Relaxed structures from a DFT study of the Sb vacancy at the intrinsic stacking fault on (111) in GaSb (F-43m)

They can include metastable forms and reference structures, such as a clean host or a free molecule. Learned potentials proposed many of the starting structures, and made any amorphous part.

A guest at one site (Ga96Sb95, charge +1), relaxed in r2SCAN:
191
Lattice="13.009 -7.5107 0 0 15.0215 0 0 0 28.3559" pbc="T T T"
Sb 6.506 -3.751 2.637
Sb 10.839 -3.748 2.629
Sb 0 0.003 2.633
Sb 4.338 0.003 2.638
Sb 8.671 0.005 2.632
Sb 2.171 3.762 2.63
Sb 6.504 3.76 2.636
Sb 10.838 3.755 2.64
Sb 0 7.517 2.637
Sb 4.339 7.516 2.632
Sb 8.671 7.514 2.637
Sb 2.172 11.266 2.64
Ga 8.675 -5.003 3.514
Ga 2.169 -1.249 3.512
Ga 6.508 -1.247 3.52
Ga 10.839 -1.245 3.512
Ga 0.001 2.511 3.501
Ga 4.337 2.508 3.514
Ga 8.668 2.505 3.523
Ga 2.172 6.266 3.512
Ga 6.503 6.263 3.52
Ga 10.842 6.262 3.512
Ga 0.001 10.021 3.52
Ga 4.343 10.016 3.523
Sb 8.665 -4.996 6.173
Sb 2.174 -1.249 6.174
Sb 6.509 -1.247 6.179
Sb 10.837 -1.243 6.168
Sb 0 2.521 6.16
Sb 4.345 2.515 6.173
Sb 8.662 2.505 6.184
Sb 2.172 6.268 6.168
Sb 6.501 6.264 6.179
Sb 10.835 6.262 6.174
Sb 0 10.011 6.183
Sb 4.348 10.016 6.184
Ga 10.844 -6.247 7.024
Ga 2.167 1.264 7.023
Ga 0.001 5.025 7.042
Ga 0.001 12.525 7.039
Ga 4.344 -2.5 7.058
Ga 8.678 -2.496 7.066
Ga 6.497 1.25 7.08
Ga 10.832 1.257 7.059
Ga 4.332 5.015 7.066
Ga 8.666 5.011 7.058
Ga 2.178 8.768 7.058
Ga 6.514 8.76 7.08
Sb 10.777 -6.205 9.704
Sb 4.352 -2.496 9.714
Sb 8.676 -2.495 9.721
Sb 6.485 1.25 9.74
Sb 10.831 1.246 9.714
Sb 2.23 1.306 9.703
Sb 0 5.031 9.693
Sb 4.332 5.016 9.722
Sb 8.656 5.015 9.714
Sb 2.176 8.757 9.714
Sb 6.523 8.76 9.74
Sb -0.001 12.479 9.73
Ga 0 0.039 10.166
Ga 6.516 -3.754 10.613
Ga 10.86 -3.702 10.634
Ga 8.66 0.003 10.619
Ga 10.808 3.746 10.59
Ga 2.149 3.808 10.634
Ga 6.493 3.758 10.614
Ga 0 7.526 10.602
Ga 4.349 7.515 10.618
Ga 2.201 11.257 10.589
Ga 4.334 -0.021 10.672
Ga 8.675 7.49 10.672
Sb 10.895 -3.79 13.287
Sb 6.503 -3.743 13.276
Sb 8.607 -0.02 13.284
Sb 4.063 0.076 13.32
Sb 2.116 3.722 13.288
Sb 6.506 3.769 13.277
Sb 10.777 3.758 13.259
Sb 4.404 7.498 13.284
Sb 0.002 7.559 13.266
Sb 8.949 7.587 13.32
Sb 2.231 11.272 13.259
Ga 11.463 -6.324 14.113
Ga 1.554 1.189 14.115
Ga 0.001 5.067 14.14
Ga 8.694 -2.542 14.18
Ga 4.355 -2.427 14.18
Ga 10.803 1.234 14.181
Ga 6.378 1.251 14.163
Ga 4.318 4.973 14.178
Ga 8.655 5.085 14.179
Ga 2.209 8.75 14.182
Ga 6.633 8.762 14.164
Ga -0.001 12.13 14.327
Sb 10.888 -6.257 16.777
Sb 4.348 -2.505 16.84
Sb 8.688 -2.518 16.839
Sb 6.482 1.246 16.828
Sb 2.123 1.253 16.779
Sb 10.832 1.251 16.842
Sb 0.001 5.031 16.813
Sb 4.324 4.993 16.839
Sb 8.663 5.006 16.84
Sb 2.179 8.762 16.843
Sb 6.529 8.758 16.829
Sb 0.001 12.541 16.912
Ga 6.519 -3.763 17.726
Ga 10.871 -3.764 17.712
Ga 4.304 0.002 17.7
Ga 8.658 -0.009 17.716
Ga 2.142 3.748 17.711
Ga 6.493 3.747 17.725
Ga 10.818 3.749 17.738
Ga 0.001 7.518 17.728
Ga 4.353 7.502 17.717
Ga 8.708 7.514 17.7
Ga 2.193 11.26 17.739
Ga 0.001 0.068 17.805
Sb 6.507 -3.758 20.376
Sb 10.85 -3.761 20.366
Sb 4.32 0.008 20.359
Sb 8.667 -0.005 20.369
Sb 2.16 3.75 20.366
Sb 6.503 3.753 20.375
Sb 10.836 3.753 20.388
Sb 0 7.515 20.376
Sb 4.343 7.506 20.369
Sb 8.69 7.519 20.359
Sb 2.173 11.264 20.389
Sb 0 15.006 20.433
Ga 6.493 -1.249 21.245
Ga 6.518 6.262 21.245
Ga 8.681 -5.004 21.255
Ga 2.18 -1.258 21.281
Ga 10.841 -1.255 21.25
Ga 0.001 2.504 21.274
Ga 4.33 2.507 21.254
Ga 8.667 2.496 21.261
Ga 2.17 6.256 21.25
Ga 10.83 6.253 21.28
Ga 0.001 10.015 21.264
Ga 4.344 10.007 21.261
Sb 8.675 -5.006 23.91
Sb 2.173 -1.255 23.93
Sb 10.841 -1.251 23.907
Sb 6.499 -1.25 23.904
Sb 0.001 2.506 23.925
Sb 4.334 2.505 23.91
Sb 8.671 2.502 23.915
Sb 2.169 6.259 23.907
Sb 6.511 6.261 23.904
Sb 10.837 6.256 23.929
Sb 0 10.015 23.918
Sb 4.339 10.012 23.915
Ga 10.84 -6.257 24.801
Ga 4.342 -2.507 24.803
Ga 8.67 -2.5 24.787
Ga 2.171 1.254 24.801
Ga 6.501 1.252 24.793
Ga 10.841 1.251 24.795
Ga 0.001 5.012 24.797
Ga 4.34 5.011 24.787
Ga 8.669 5.004 24.803
Ga 2.17 8.762 24.795
Ga 6.51 8.762 24.794
Ga 0.001 12.517 24.804
Sb 8.671 -2.499 27.445
Sb 6.503 1.254 27.45
Sb 4.339 5.012 27.445
Sb 10.84 -6.257 27.455
Sb 4.339 -2.504 27.458
Sb 2.17 1.254 27.455
Sb 10.84 1.253 27.451
Sb 0.001 5.013 27.453
Sb 8.671 5.007 27.457
Sb 2.169 8.764 27.451
Sb 6.507 8.765 27.45
Sb 0 12.517 27.459
Ga 6.509 -3.754 28.335
Ga 10.84 -3.75 28.328
Ga 0.001 0.002 28.333
Ga 4.338 0.001 28.336
Ga 8.671 0.003 28.331
Ga 2.171 3.761 28.329
Ga 6.502 3.757 28.334
Ga 10.84 3.755 28.337
Ga 0.001 7.516 28.335
Ga 4.34 7.514 28.331
Ga 8.673 7.512 28.336
Ga 2.171 11.266 28.337

A guest at one site (Ga96Sb95, charge +1), relaxed in r2SCAN:
191
Lattice="13.009 -7.5107 0 0 15.0215 0 0 0 28.3559" pbc="T T T"
Sb 6.516 -3.761 2.644
Sb 10.84 -3.756 2.63
Sb 0.006 -0.003 2.638
Sb 4.343 -0.005 2.641
Sb 8.683 -0.009 2.644
Sb 6.51 3.748 2.636
Sb 2.173 3.751 2.638
Sb 10.85 3.755 2.641
Sb 0.007 7.511 2.649
Sb 4.341 7.503 2.641
Sb 8.675 7.503 2.649
Sb 2.176 11.264 2.636
Ga 8.687 -5.016 3.535
Ga 2.176 -1.256 3.525
Ga 6.514 -1.257 3.525
Ga 10.856 -1.26 3.535
Ga 0.002 2.502 3.518
Ga 4.343 2.499 3.525
Ga 8.682 2.497 3.521
Ga 6.506 6.247 3.532
Ga 2.174 6.251 3.528
Ga 10.851 6.257 3.528
Ga 0.011 10.018 3.532
Ga 4.346 10.01 3.521
Sb 8.706 -5.027 6.197
Sb 2.188 -1.264 6.184
Sb 6.526 -1.265 6.181
Sb 10.874 -1.272 6.197
Sb 0.017 2.493 6.18
Sb 4.356 2.492 6.184
Sb 8.694 2.49 6.178
Sb 2.185 6.245 6.186
Sb 6.513 6.237 6.192
Sb 10.861 6.251 6.186
Sb 0.022 10.017 6.192
Sb 4.358 10.003 6.178
Ga 10.88 -6.279 7.099
Ga 4.359 -2.515 7.066
Ga 8.698 -2.518 7.06
Ga 2.186 1.241 7.055
Ga 6.526 1.238 7.066
Ga 10.867 1.24 7.058
Ga 0.038 4.983 7.099
Ga 4.341 4.987 7.087
Ga 8.694 4.994 7.058
Ga 6.528 8.746 7.058
Ga 2.19 8.751 7.058
Ga 0.02 12.524 7.088
Sb 8.705 -2.523 9.712
Sb 2.201 1.231 9.719
Sb 6.534 1.238 9.723
Sb 10.878 1.233 9.711
Sb 8.704 4.991 9.711
Sb 2.198 8.742 9.711
Sb 6.539 8.739 9.711
Sb 4.362 12.497 9.724
Sb 10.906 -6.288 9.77
Sb 0.057 4.964 9.77
Sb 4.341 4.976 9.754
Sb 0.029 12.528 9.754
Ga 10.87 -3.772 10.614
Ga 4.36 -0.014 10.6
Ga 8.709 -0.017 10.589
Ga 6.536 3.749 10.595
Ga 10.872 3.737 10.596
Ga 0.036 7.485 10.6
Ga 4.367 7.493 10.596
Ga 8.713 7.492 10.6
Ga 2.189 11.242 10.596
Ga 6.538 11.243 10.589
Ga 0.087 0 10.723
Ga 2.212 3.68 10.723
Sb 10.881 -3.779 13.286
Sb 4.405 -0.04 13.282
Sb 8.733 -0.021 13.256
Sb 6.532 3.743 13.262
Sb 10.871 3.727 13.266
Sb 0.061 7.47 13.272
Sb 4.376 7.498 13.266
Sb 8.739 7.478 13.272
Sb 2.193 11.247 13.262
Sb 6.552 11.224 13.256
Sb 0.202 0.038 13.455
Sb 2.234 3.56 13.455
Ga 10.925 -6.298 14.139
Ga 8.703 -2.522 14.149
Ga 6.574 1.236 14.131
Ga 10.896 1.219 14.15
Ga 0.074 4.953 14.139
Ga 4.346 4.993 14.131
Ga 6.559 8.729 14.15
Ga 0.017 12.514 14.131
Ga 4.383 12.464 14.131
Ga 8.701 4.977 14.153
Ga 2.208 8.751 14.153
Ga 2.449 1.086 14.76
Sb 10.787 -6.216 16.809
Sb 8.655 -2.493 16.818
Sb 12.945 -2.481 16.809
Sb 4.296 -2.427 16.783
Sb 6.417 1.248 16.782
Sb 10.787 1.25 16.817
Sb 4.407 5.038 16.806
Sb 8.659 5.016 16.823
Sb 2.152 8.768 16.823
Sb 6.477 8.809 16.817
Sb 0.007 12.44 16.806
Ga 3.926 0.237 17.203
Ga 6.463 -3.694 17.715
Ga 8.598 0.004 17.715
Ga 12.975 0.043 17.736
Ga 6.525 3.718 17.733
Ga 10.8 3.746 17.74
Ga 4.323 7.55 17.74
Ga 8.616 7.516 17.735
Ga 2.21 11.266 17.732
Ga 10.803 -3.735 17.771
Ga 2.174 4.199 17.864
Ga 12.627 7.283 17.863
Sb 4.21 0.072 20.058
Sb 12.993 -7.498 20.434
Sb 6.458 -3.722 20.359
Sb 10.788 -3.726 20.403
Sb 8.619 0.022 20.359
Sb 12.969 0.022 20.381
Sb 2.149 3.76 20.434
Sb 6.48 3.764 20.377
Sb 10.814 3.762 20.386
Sb 4.315 7.529 20.386
Sb 8.632 7.533 20.38
Sb 2.148 11.282 20.377
Ga 6.378 -1.179 21.132
Ga 2.209 -1.223 21.225
Ga 4.332 2.453 21.225
Ga 12.948 -4.973 21.273
Ga 10.792 -1.217 21.27
Ga 8.641 2.515 21.27
Ga 12.991 2.527 21.271
Ga 2.136 6.307 21.276
Ga 6.475 6.263 21.271
Ga 10.782 6.261 21.277
Ga 4.31 10.036 21.27
Ga 8.618 10.038 21.27
Sb 6.443 -1.218 23.824
Sb 12.992 -4.998 23.924
Sb 2.162 -1.236 23.887
Sb 10.811 -1.234 23.918
Sb 4.318 2.498 23.887
Sb 8.653 2.509 23.921
Sb 12.993 2.514 23.921
Sb 2.145 6.27 23.927
Sb 6.486 6.266 23.921
Sb 10.819 6.271 23.927
Sb 4.32 10.026 23.921
Sb 8.641 10.029 23.918
Ga 10.816 -6.243 24.804
Ga 4.323 -2.486 24.793
Ga 8.617 -2.472 24.757
Ga 12.981 -2.491 24.804
Ga 2.159 1.256 24.797
Ga 6.482 1.253 24.793
Ga 10.824 1.266 24.811
Ga 4.318 5.002 24.787
Ga 8.651 5.011 24.808
Ga 13.004 5.024 24.786
Ga 2.154 8.778 24.808
Ga 6.483 8.769 24.811
Sb 4.333 -2.498 27.449
Sb 8.648 -2.49 27.424
Sb 6.497 1.25 27.449
Sb 4.327 5.003 27.445
Sb 13.007 5.015 27.444
Sb 12.998 -2.497 27.458
Sb 2.162 1.254 27.451
Sb 10.835 1.256 27.463
Sb 8.667 5.01 27.461
Sb 2.162 8.765 27.461
Sb 6.496 8.764 27.463
Sb 10.829 8.767 27.458
Ga 13.004 -7.506 28.338
Ga 6.5 -3.752 28.342
Ga 10.82 -3.744 28.324
Ga 4.332 0.002 28.342
Ga 8.667 0.001 28.342
Ga 13.004 0.005 28.349
Ga 2.161 3.756 28.338
Ga 6.497 3.753 28.335
Ga 10.842 3.762 28.34
Ga 4.331 7.506 28.34
Ga 8.665 7.512 28.348
Ga 2.166 11.273 28.335

A guest at one site (Ga96Sb95, charge +1), relaxed in r2SCAN:
191
Lattice="13.009 -7.5107 0 0 15.0215 0 0 0 28.3559" pbc="T T T"
Ga 10.884 -3.779 0.037
Ga 0.018 -0.001 -0.002
Ga 2.179 3.742 -0.002
Ga 6.512 3.74 0.004
Ga 2.186 11.27 0.004
Sb 6.538 -3.769 2.639
Sb 4.365 -0.016 2.648
Sb 8.702 -0.021 2.639
Sb 10.869 3.747 2.628
Sb 0.023 7.498 2.636
Sb 4.358 7.491 2.628
Sb 8.696 7.498 2.635
Sb 10.92 -3.8 2.716
Sb 0.029 -0.008 2.666
Sb 2.191 3.735 2.666
Sb 6.517 3.729 2.668
Sb 2.197 11.269 2.668
Ga 8.708 -5.022 3.522
Ga 6.535 -1.269 3.529
Ga 10.872 -1.273 3.522
Ga 8.71 2.488 3.504
Ga 2.191 6.247 3.518
Ga 6.529 6.245 3.514
Ga 10.864 6.247 3.518
Ga 0.025 10.002 3.514
Ga 4.369 9.992 3.504
Ga 2.199 -1.237 3.561
Ga 4.34 2.471 3.56
Ga 0.095 2.45 3.671
Sb 8.724 -5.022 6.178
Sb 6.517 -1.259 6.182
Sb 10.88 -1.287 6.178
Sb 2.224 -1.234 6.243
Sb 4.348 2.444 6.243
Sb 8.742 2.486 6.153
Sb 2.185 6.242 6.175
Sb 6.535 6.235 6.171
Sb 10.863 6.253 6.174
Sb 0.037 10 6.171
Sb 4.386 9.963 6.153
Sb 0.234 2.368 6.396
Ga 10.921 -6.257 7.03
Ga 8.689 -2.512 7.037
Ga 6.579 1.27 7.035
Ga 0.038 4.937 7.03
Ga 4.355 4.977 7.011
Ga 8.703 4.985 7.044
Ga 2.204 8.748 7.044
Ga 4.358 12.446 7.034
Ga 0.035 12.518 7.011
Ga 10.89 1.225 7.054
Ga 6.554 8.736 7.054
Ga 2.458 1.084 7.639
Sb 10.784 -6.218 9.69
Sb 8.663 -2.496 9.694
Sb 12.947 -2.474 9.69
Sb 4.304 -2.436 9.671
Sb 6.432 1.249 9.672
Sb 10.789 1.253 9.708
Sb 4.394 5.036 9.674
Sb 8.656 5.02 9.7
Sb 2.149 8.772 9.7
Sb 6.478 8.811 9.708
Sb 0.004 12.456 9.674
Ga 3.946 0.229 10.079
Ga 6.477 -3.689 10.607
Ga 8.604 -0.007 10.606
Ga 12.978 0.045 10.624
Ga 6.516 3.73 10.605
Ga 10.799 3.754 10.616
Ga 8.617 7.516 10.624
Ga 4.317 7.55 10.616
Ga 2.198 11.272 10.605
Ga 10.81 -3.736 10.655
Ga 2.171 4.196 10.748
Ga 12.628 7.29 10.747
Sb 4.238 0.057 12.949
Sb 6.46 -3.717 13.265
Sb 10.802 -3.733 13.305
Sb 8.617 0.018 13.265
Sb 12.968 0.03 13.285
Sb 2.138 3.778 13.328
Sb 6.487 3.771 13.265
Sb 10.808 3.772 13.278
Sb 4.305 7.531 13.277
Sb 8.626 7.531 13.285
Sb 12.973 7.525 13.328
Sb 2.145 11.273 13.265
Ga 4.286 -2.402 14.073
Ga 6.391 1.243 14.072
Ga 8.624 -2.477 14.173
Ga 12.958 -2.466 14.191
Ga 2.206 1.229 14.15
Ga 10.786 1.269 14.173
Ga 4.338 5.033 14.177
Ga 8.644 5.025 14.18
Ga 12.986 4.991 14.177
Ga 2.138 8.777 14.18
Ga 6.46 8.8 14.173
Ga 10.781 8.786 14.191
Sb 4.31 -2.456 16.767
Sb 8.649 -2.489 16.835
Sb 2.146 1.265 16.821
Sb 6.451 1.253 16.767
Sb 10.807 1.266 16.838
Sb 4.32 5.026 16.841
Sb 8.646 5.02 16.843
Sb 12.985 5.013 16.841
Sb 2.145 8.781 16.842
Sb 6.477 8.787 16.837
Sb 12.985 -2.483 16.852
Sb 10.812 8.775 16.852
Ga 6.466 -3.722 17.703
Ga 10.816 -3.739 17.733
Ga 4.314 0.015 17.725
Ga 8.626 0.019 17.703
Ga 12.983 0.024 17.733
Ga 6.481 3.746 17.706
Ga 2.151 3.772 17.721
Ga 10.815 3.767 17.731
Ga 4.315 7.53 17.731
Ga 8.64 7.524 17.733
Ga 12.987 7.52 17.721
Ga 2.166 11.294 17.706
Sb 13 -7.504 20.375
Sb 6.484 -3.741 20.362
Sb 10.827 -3.747 20.381
Sb 4.325 0.006 20.377
Sb 8.65 0.011 20.362
Sb 12.995 0.011 20.383
Sb 2.157 3.76 20.375
Sb 6.493 3.753 20.363
Sb 10.828 3.764 20.381
Sb 4.323 7.518 20.381
Sb 8.657 7.518 20.383
Sb 2.165 11.278 20.363
Ga 8.654 -4.995 21.255
Ga 12.999 -5.001 21.261
Ga 2.161 -1.245 21.261
Ga 6.496 -1.246 21.268
Ga 10.822 -1.24 21.255
Ga 4.328 2.508 21.261
Ga 8.661 2.508 21.261
Ga 13.005 2.518 21.257
Ga 2.156 6.265 21.265
Ga 6.491 6.256 21.257
Ga 10.831 6.268 21.265
Ga 4.327 10.023 21.261
Sb 8.671 -5.006 23.914
Sb 2.172 -1.251 23.917
Sb 6.512 -1.256 23.928
Sb 10.84 -1.251 23.914
Sb 0.001 2.503 23.918
Sb 4.338 2.501 23.917
Sb 8.672 2.503 23.916
Sb 2.168 6.259 23.924
Sb 6.502 6.253 23.915
Sb 10.841 6.26 23.924
Sb 0.004 10.02 23.915
Sb 4.337 10.016 23.916
Ga 10.843 -6.256 24.803
Ga 4.341 -2.504 24.804
Ga 8.686 -2.51 24.818
Ga 6.508 1.25 24.805
Ga 2.171 1.251 24.802
Ga 10.845 1.253 24.796
Ga 0 5.005 24.803
Ga 4.337 5.001 24.806
Ga 8.671 5.004 24.804
Ga 2.171 8.767 24.805
Ga 6.506 8.759 24.796
Ga 0.006 12.522 24.806
Sb 10.856 -6.266 27.465
Sb 4.354 -2.511 27.462
Sb 8.709 -2.524 27.482
Sb 2.182 1.244 27.461
Sb 6.52 1.241 27.462
Sb 10.855 1.246 27.452
Sb 0.015 4.998 27.465
Sb 4.346 4.992 27.464
Sb 8.679 4.996 27.463
Sb 2.182 8.764 27.463
Sb 6.517 8.754 27.452
Sb 0.018 12.517 27.464
Ga 6.527 -3.765 28.339
Ga 4.352 -0.008 28.343
Ga 8.693 -0.013 28.339
Ga 10.858 3.75 28.33
Ga 0.015 7.506 28.336
Ga 4.35 7.5 28.33
Ga 8.686 7.502 28.336

A guest at one site (Ga96Sb95, charge +1), relaxed in r2SCAN:
191
Lattice="13.009 -7.5107 0 0 15.0215 0 0 0 28.3559" pbc="T T T"
Ga 12.713 7.336 0.557
Sb 6.528 -3.748 2.624
Sb 10.792 -3.731 2.603
Sb 4.401 0.038 2.611
Sb 8.706 0.04 2.622
Sb 2.237 3.787 2.611
Sb 6.526 3.764 2.617
Sb 10.879 3.828 2.593
Sb 0.021 7.522 2.624
Sb 4.391 7.514 2.622
Sb 8.758 7.502 2.593
Sb 2.168 11.206 2.603
Ga 11.252 6.492 2.998
Ga 6.568 -1.251 3.537
Ga 10.864 -1.216 3.535
Ga 12.978 2.511 3.526
Ga 8.714 2.56 3.516
Ga 2.204 6.308 3.537
Ga 6.577 6.26 3.516
Ga 4.382 10.011 3.535
Ga 8.667 9.978 3.526
Ga 4.378 2.524 3.564
Ga 2.558 -1.469 3.673
Ga 0.01 2.944 3.673
Sb 10.97 6.33 5.855
Sb 8.705 -4.996 6.174
Sb 2.188 -1.237 6.241
Sb 6.551 -1.23 6.184
Sb 10.868 -1.234 6.184
Sb 0.026 2.508 6.241
Sb 4.395 2.534 6.199
Sb 8.723 2.536 6.162
Sb 2.214 6.283 6.184
Sb 6.561 6.281 6.162
Sb 0.029 10.031 6.174
Sb 4.369 10.024 6.184
Ga 8.804 5.08 6.933
Ga 12.973 5.036 7.026
Ga 10.851 8.711 7.026
Ga 4.403 -2.501 7.079
Ga 8.711 -2.499 7.073
Ga 2.239 1.289 7.076
Ga 6.565 1.276 7.072
Ga 10.875 1.274 7.067
Ga 4.391 5.042 7.072
Ga 0.039 5.058 7.079
Ga 2.194 8.788 7.073
Ga 6.544 8.776 7.067
Sb 8.739 5.042 9.625
Sb 10.865 -6.264 9.686
Sb 4.364 -2.49 9.728
Sb 8.698 -2.495 9.721
Sb 2.191 1.262 9.724
Sb 6.541 1.267 9.718
Sb 10.864 1.266 9.717
Sb 0.028 5.019 9.728
Sb 4.371 5.026 9.718
Sb 2.191 8.775 9.721
Sb 6.531 8.77 9.717
Sb 0.011 12.535 9.686
Ga 6.534 -3.751 10.611
Ga 10.866 -3.76 10.592
Ga 0.016 0.006 10.601
Ga 4.367 0.018 10.608
Ga 8.703 0.008 10.612
Ga 2.203 3.768 10.608
Ga 6.566 3.787 10.561
Ga 10.86 3.775 10.596
Ga 0.021 7.529 10.611
Ga 4.362 7.527 10.612
Ga 8.702 7.512 10.596
Ga 2.18 11.285 10.592
Sb 6.531 3.767 13.243
Sb 6.516 -3.753 13.278
Sb 10.856 -3.759 13.265
Sb 0.012 0.003 13.269
Sb 4.351 0.006 13.276
Sb 8.686 0.001 13.279
Sb 2.184 3.76 13.276
Sb 10.849 3.763 13.267
Sb 0.011 7.514 13.278
Sb 4.347 7.516 13.279
Sb 8.687 7.508 13.267
Sb 2.176 11.276 13.265
Ga 10.85 -6.261 14.165
Ga 4.345 -2.501 14.17
Ga 8.687 -2.506 14.166
Ga 2.178 1.254 14.165
Ga 6.518 1.265 14.158
Ga 10.851 1.258 14.165
Ga 0.01 5.007 14.17
Ga 4.357 5.007 14.158
Ga 8.683 5.009 14.176
Ga 2.176 8.771 14.166
Ga 6.518 8.762 14.165
Ga 0.006 12.521 14.165
Sb 8.677 -2.51 16.836
Sb 2.167 1.247 16.835
Sb 6.503 1.251 16.831
Sb 10.841 1.251 16.834
Sb 0.001 5.005 16.842
Sb 4.339 5.001 16.831
Sb 8.665 4.999 16.848
Sb 13.006 5.004 16.834
Sb 2.169 8.764 16.836
Sb 6.507 8.758 16.834
Sb 10.84 8.756 16.834
Sb 4.338 12.514 16.842
Ga 10.844 -3.765 17.727
Ga 4.336 -0.001 17.726
Ga 8.672 -0.003 17.717
Ga 2.17 3.75 17.726
Ga 6.493 3.745 17.743
Ga 10.839 3.752 17.727
Ga 0 7.513 17.727
Ga 4.336 7.506 17.717
Ga 8.672 7.505 17.727
Ga 2.165 11.267 17.728
Ga 6.51 11.26 17.727
Ga -0.001 15.017 17.725
Sb 10.832 -3.774 20.384
Sb 4.322 -0.011 20.385
Sb 8.66 -0.011 20.372
Sb 12.997 -0.003 20.384
Sb 2.154 3.743 20.385
Sb 6.469 3.731 20.404
Sb 10.824 3.744 20.383
Sb 4.324 7.5 20.372
Sb 8.658 7.496 20.383
Sb 12.996 7.499 20.381
Sb 2.151 11.262 20.384
Sb 6.499 11.251 20.384
Ga 10.828 -1.266 21.249
Ga 4.321 10.005 21.25
Ga 13 -5.024 21.274
Ga 6.494 -1.265 21.257
Ga 4.295 2.476 21.313
Ga 8.653 2.491 21.26
Ga 12.993 2.503 21.278
Ga 2.155 6.25 21.257
Ga 6.487 6.242 21.26
Ga 10.828 6.248 21.263
Ga 8.668 9.995 21.278
Ga 2.153 13.765 21.274
Sb 12.988 -5.031 23.942
Sb 6.483 -1.269 23.913
Sb 10.82 -1.275 23.904
Sb 8.641 2.486 23.915
Sb 12.981 2.504 23.943
Sb 2.146 6.243 23.913
Sb 6.477 6.234 23.915
Sb 10.813 6.239 23.924
Sb 4.309 10.002 23.904
Sb 8.662 9.985 23.943
Sb 2.14 13.758 23.942
Sb 4.257 2.454 23.992
Ga 8.652 -2.522 24.79
Ga 12.988 -2.519 24.795
Ga 6.472 1.234 24.8
Ga 10.811 1.226 24.779
Ga 4.308 4.982 24.8
Ga 8.645 4.987 24.805
Ga 12.981 5.019 24.836
Ga 2.145 8.748 24.79
Ga 6.471 8.744 24.779
Ga 10.84 8.727 24.836
Ga 4.316 12.501 24.795
Ga 2.074 1.194 24.949
Sb 8.645 -2.534 27.447
Sb 10.793 1.198 27.429
Sb 2.131 8.748 27.447
Sb 6.438 8.742 27.429
Sb 12.993 -2.522 27.452
Sb 6.454 1.234 27.455
Sb 4.299 4.967 27.455
Sb 8.662 4.997 27.457
Sb 12.954 5.02 27.517
Sb 10.828 8.703 27.517
Sb 4.316 12.508 27.452
Sb 1.932 1.112 27.674
Ga 10.826 -3.789 28.294
Ga 4.257 -0.001 28.307
Ga 8.627 -0.032 28.325
Ga 12.976 -0.016 28.322
Ga 2.132 3.682 28.307
Ga 6.493 3.745 28.315
Ga 10.821 3.681 28.311
Ga 4.289 7.481 28.325
Ga 8.601 7.525 28.311
Ga 6.477 11.24 28.322
Ga 2.135 11.264 28.294
